Relaxed surfaces of YScLiNaS3Se (R3m)

Miller indices refer to the conventional cell with roughly a = 3.9 Å, c = 38.6 Å. A slab's termination, or an adsorbate's site, needn't be the most stable one. Unless it was free, the lattice is the bulk crystal's, which may come from another functional.

A (0001) slab (2 Li, 2 Na, 6 S, 2 Sc, 2 Se and 2 Y atoms), relaxed in r2SCAN with the first 6 atoms held:
16
Lattice="3.8775 0 0 0 6.716 0 0 0 28.1768" pbc="T T F"
S 0 0 12.291
S 1.939 3.358 12.291
Na 1.939 1.119 14.108
Na 0 4.477 14.108
S 0 2.239 15.939
S 1.939 5.597 15.939
Li 0 6.66 8.25
S 1.939 1.078 9.14
S 0 4.506 9.216
Y 0 2.268 10.712
Y 1.939 5.575 10.768
Sc 1.939 3.383 17.315
Sc 0 6.69 17.308
Se 0 4.499 18.85
Se 1.939 1.105 18.891
Li 0 2.279 19.847

A (11-20) slab (6 Li, 6 Na, 18 S, 6 Sc, 6 Se and 6 Y atoms), relaxed in r2SCAN:
48
Lattice="6.716 0 0 2.2387 12.8768 0 0 0 24.9937" pbc="T T F"
S 4.585 1.496 7.5
Se 2.471 7.86 7.487
S 4.382 11.38 7.598
Na 2.27 3.455 7.699
S 6.591 5.233 7.712
Y 6.709 0.004 7.765
Sc 4.561 6.539 8.14
Li 6.304 9.961 8.067
Li 3.293 9.719 9.179
Y 3.371 0.068 9.402
Sc 1.173 6.564 9.417
S 1.115 1.581 9.516
Na 5.583 3.322 9.473
S 7.83 11.319 9.517
S 3.352 5.113 9.726
Se 5.683 8.186 9.725
S 4.485 1.54 11.499
S 6.72 5.195 11.504
Se 2.277 8.128 11.473
S 4.517 11.377 11.507
Y 0.024 0.003 11.576
Na 2.227 3.347 11.609
Sc 4.495 6.562 11.707
Li 6.718 9.802 11.74
Sc 7.853 6.562 13.287
Li 3.36 9.802 13.254
Y 3.382 0.003 13.418
Na 5.585 3.347 13.385
S 1.127 1.54 13.494
S 3.362 5.195 13.49
Se 5.635 8.128 13.521
S 7.875 11.377 13.486
S 6.71 5.113 15.268
Se 2.325 8.186 15.269
S 4.473 1.581 15.477
Na 2.225 3.322 15.521
S 4.472 11.319 15.477
Y 0.013 0.068 15.592
Sc 4.531 6.564 15.577
Li 6.651 9.719 15.815
Sc 1.203 6.539 16.854
Li 2.946 9.961 16.927
Y 3.351 0.004 17.229
Na 5.628 3.455 17.295
S 3.233 5.233 17.282
S 7.74 11.38 17.396
S 1.227 1.496 17.494
Se 5.829 7.86 17.507

A (0001) slab (1 Li, 1 Na, 3 S, 1 Sc, 1 Se and 1 Y atoms), relaxed in r2SCAN with the first 3 atoms held:
8
Lattice="3.8775 0 0 -1.9387 3.358 0 0 0 26.5095" pbc="T T F"
Y 0 2.239 10.741
S 0 0 12.291
Na 1.939 1.119 14.108
Li 0 0 8.21
S 1.939 1.119 8.979
S 0 2.239 15.747
Sc 0 0 17.207
Se 1.939 1.119 18.678

A (0 1 -1 11) slab (10 Li, 10 Na, 30 S, 10 Sc, 10 Se and 10 Y atoms), relaxed in r2SCAN with the first 30 atoms held:
80
Lattice="7.755 0 0 1.9387 17.8161 0 0 0 27.4352" pbc="T T F"
S 3.877 14.61 11.76
S 7.755 14.61 11.76
Sc 1.939 16.377 11.901
Sc 5.816 16.377 11.901
Se 1.939 0.452 12.161
Se 5.816 0.452 12.161
Li 3.877 2.431 12.504
Li 7.755 2.431 12.504
S 1.939 4.314 12.756
S 5.816 4.314 12.756
Y 3.877 6.212 13.022
Y 7.755 6.212 13.022
S 1.939 8.106 13.285
S 5.816 8.106 13.285
Na 3.877 10.193 13.731
Na 7.755 10.193 13.731
S 1.939 12.29 14.187
S 5.816 12.29 14.187
Sc 3.877 14.056 14.328
Sc 7.755 14.056 14.328
Se 1.939 15.948 14.588
Se 5.816 15.948 14.588
Li 1.939 0.11 14.931
Li 5.816 0.11 14.931
S 3.877 1.993 15.183
S 7.755 1.993 15.183
Y 1.939 3.891 15.449
Y 5.816 3.891 15.449
S 3.877 5.786 15.712
S 7.755 5.786 15.712
Li 7.755 7.686 7.936
S 1.886 9.162 7.893
S 5.869 9.162 7.893
Y 3.877 11.014 8.267
Y 7.755 11.084 8.337
S 1.963 12.864 8.322
S 5.792 12.864 8.322
Na 3.879 14.857 8.822
Na 7.753 14.856 8.824
S 1.939 16.962 9.351
S 5.816 16.964 9.353
Sc 1.934 0.893 9.649
Sc 5.821 0.894 9.648
Se 3.878 2.709 9.563
Se 7.755 2.721 9.572
Li 2 4.525 10.208
Li 5.755 4.527 10.208
S 7.755 6.632 10.245
S 3.878 6.6 10.353
Y 1.964 8.521 10.536
Y 5.791 8.521 10.536
S 3.877 10.447 10.856
S 7.755 10.438 10.905
Na 1.942 12.551 11.247
Na 5.813 12.55 11.247
Na 1.943 7.878 16.121
Na 5.812 7.879 16.121
S 3.878 10.041 16.474
S 7.755 10.027 16.49
Sc 1.91 11.814 16.771
Sc 5.845 11.814 16.771
Se 7.755 13.694 17.012
Se 3.878 13.703 17.062
Li 1.897 15.829 17.205
Li 5.858 15.829 17.205
S 3.878 17.48 17.703
S 7.755 17.486 17.697
Y 3.875 1.484 17.778
Y 7.758 1.483 17.778
S 1.938 3.372 18.166
S 5.817 3.37 18.166
Na 3.878 5.595 18.588
Na 7.754 5.593 18.594
S 1.93 7.705 18.94
S 5.826 7.705 18.94
Sc 3.878 9.363 18.856
Sc 7.755 9.369 18.882
Se 1.938 11.204 19.421
Se 5.817 11.204 19.421
Li 3.878 12.703 19.378

A (01-18) slab (4 Li, 4 Na, 12 S, 4 Sc, 4 Se and 4 Y atoms), relaxed in r2SCAN with the first 16 atoms held:
32
Lattice="3.8775 0 0 0 15.6843 0 0 0 23.8152" pbc="T T F"
Y 0 8.015 10.441
S 1.939 9.927 10.407
Sc 0 0.282 10.517
Se 1.939 2.191 10.481
Li 0 4.199 10.514
S 1.939 6.099 10.471
Na 0 12.057 10.525
S 1.939 14.2 10.651
Se 0 0.274 13.238
S 0 4.181 13.228
Y 1.939 6.098 13.198
S 0 8.01 13.164
Li 1.939 2.282 13.271
Na 1.939 10.14 13.282
Sc 1.939 14.05 13.274
S 0 12.282 13.408
S 0 11.834 7.513
Se 0 4.022 7.582
S 0 8.076 7.713
Na 1.939 13.928 7.722
Y 1.939 10.033 7.756
S 0 0.447 7.913
Sc 1.939 2.236 7.928
Li 1.939 6 7.886
Li 0 0.483 15.874
Y 0 4.061 15.871
Sc 0 12.092 15.866
S 1.939 6.002 15.96
Se 1.939 14.025 16.015
S 1.939 2.258 16.062
Na 0 8.274 16.063
S 1.939 10.457 16.16
